Relaxed structures: Aea2 Si2CN4(100) on I-42d AgInSe2(110)

3 cells of Si2CN4(100) on 2 of AgInSe2(110), with [011] along [1-11]; the film is strained by +2.4% and −1.4% in the plane and −0.6% along its normal. The learned potential PET-MAD placed the film on the substrate, for up to three pairs of terminations. DFT then relaxed up to 6 Å on each side of the interface, with the rest of the substrate held and the rest of the film rigid, and the same atoms of each slab alone.

The strained slab of Aea2 Si2CN4(100) alone (21 C, 84 N and 42 Si atoms), relaxed in r2SCAN+rVV10:
147
Lattice="7.312 0 0 2.9604 13.9615 0 0 0 30.72" pbc="T T F"
N 4.449 1.662 6.61
N 2.998 6.316 6.61
N 8.86 10.97 6.61
N 6.91 0.192 7.027
N 5.46 4.846 7.027
N 4.01 9.5 7.027
Si 5.26 0.362 7.098
C 0.636 0.843 7.091
Si 3.81 5.016 7.098
C 6.498 5.497 7.091
N 7.537 6.076 7.15
Si 2.36 9.67 7.098
C 5.047 10.151 7.091
N 6.087 10.729 7.15
N 1.676 1.422 7.15
Si 1.758 6.693 7.65
Si 7.619 11.346 7.65
Si 3.208 2.039 7.65
N 3.01 3.749 7.917
N 8.871 8.402 7.917
N 7.421 13.056 7.917
N 3.507 1.365 9.256
N 2.056 6.019 9.256
N 7.918 10.673 9.256
Si 2.219 4.304 9.383
Si 8.081 8.958 9.383
Si 6.63 13.612 9.383
N 8.026 3.552 9.586
N 6.575 8.205 9.586
N 5.125 12.859 9.586
C 6.934 3.114 9.855
C 5.483 7.768 9.855
C 4.033 12.421 9.855
N 5.858 2.623 10.105
N 4.408 7.277 10.105
N 2.957 11.931 10.105
Si 4.207 2.375 10.465
Si 2.756 7.029 10.465
Si 8.618 11.683 10.465
N 3.334 3.86 10.634
N 1.884 8.513 10.634
N 7.745 13.167 10.634
N 4.075 1.539 11.975
N 2.625 6.193 11.975
N 8.486 10.846 11.975
Si 4.94 0.05 12.137
Si 3.49 4.704 12.137
Si 2.039 9.357 12.137
N 6.607 0.182 12.487
N 5.157 4.835 12.487
N 3.706 9.489 12.487
C 0.315 0.815 12.647
C 6.176 5.468 12.647
C 4.726 10.122 12.647
N 1.353 1.401 12.804
N 7.214 6.055 12.804
N 5.764 10.708 12.804
Si 2.903 1.989 13.168
Si 1.452 6.643 13.168
Si 7.314 11.297 13.168
N 2.763 3.697 13.341
N 8.625 8.351 13.341
N 7.174 13.005 13.341
N 3.486 1.37 14.671
N 2.035 6.024 14.671
N 7.897 10.678 14.671
Si 2.177 4.317 14.841
Si 8.039 8.97 14.841
Si 6.588 13.624 14.841
N 7.932 3.733 15.196
N 6.482 8.386 15.196
N 5.031 13.04 15.196
C 6.894 3.148 15.367
C 5.444 7.802 15.367
C 3.993 12.456 15.367
N 5.874 2.508 15.525
N 4.423 7.162 15.525
N 2.973 11.816 15.525
Si 4.208 2.377 15.874
Si 2.758 7.031 15.874
Si 8.619 11.685 15.874
N 3.349 3.868 16.035
N 1.899 8.522 16.035
N 7.76 13.175 16.035
N 4.075 1.539 17.388
N 2.625 6.193 17.388
N 8.486 10.846 17.388
Si 4.94 0.05 17.549
Si 3.49 4.704 17.549
Si 2.039 9.357 17.549
N 6.607 0.182 17.899
N 5.157 4.835 17.899
N 3.706 9.489 17.899
C 0.315 0.815 18.059
C 6.176 5.468 18.059
C 4.726 10.122 18.059
N 1.353 1.401 18.216
N 7.214 6.055 18.216
N 5.764 10.708 18.216
Si 2.903 1.989 18.581
Si 1.452 6.643 18.581
Si 7.314 11.297 18.581
N 2.763 3.697 18.753
N 8.625 8.351 18.753
N 7.174 13.005 18.753
N 3.478 1.364 20.086
N 2.027 6.018 20.086
N 7.889 10.672 20.086
Si 2.156 4.304 20.248
Si 8.017 8.958 20.248
Si 6.567 13.612 20.248
N 7.941 3.614 20.588
N 6.491 8.268 20.588
N 5.04 12.921 20.588
C 6.865 3.14 20.844
C 5.414 7.794 20.844
C 3.964 12.448 20.844
N 5.809 2.618 21.113
N 4.358 7.272 21.113
N 2.908 11.925 21.113
Si 4.143 2.373 21.333
Si 2.692 7.027 21.333
Si 8.554 11.681 21.333
N 3.29 3.869 21.47
N 1.839 8.523 21.47
N 7.701 13.176 21.47
N 3.821 1.469 22.803
N 2.37 6.123 22.803
N 8.232 10.777 22.803
Si 3.151 4.594 23.077
Si 9.012 9.248 23.077
Si 7.562 13.902 23.077
N 6.208 0.307 23.578
C 7.342 0.657 23.634
Si 2.436 2.051 23.61
N 4.758 4.961 23.578
C 5.891 5.311 23.634
Si 8.297 6.705 23.61
N 3.307 9.615 23.578
C 4.441 9.965 23.634
Si 6.847 11.358 23.61
N 1.222 0.923 23.694
N 7.083 5.577 23.694
N 5.633 10.231 23.694
N 2.325 3.577 24.104
N 8.186 8.23 24.104
N 6.736 12.884 24.104
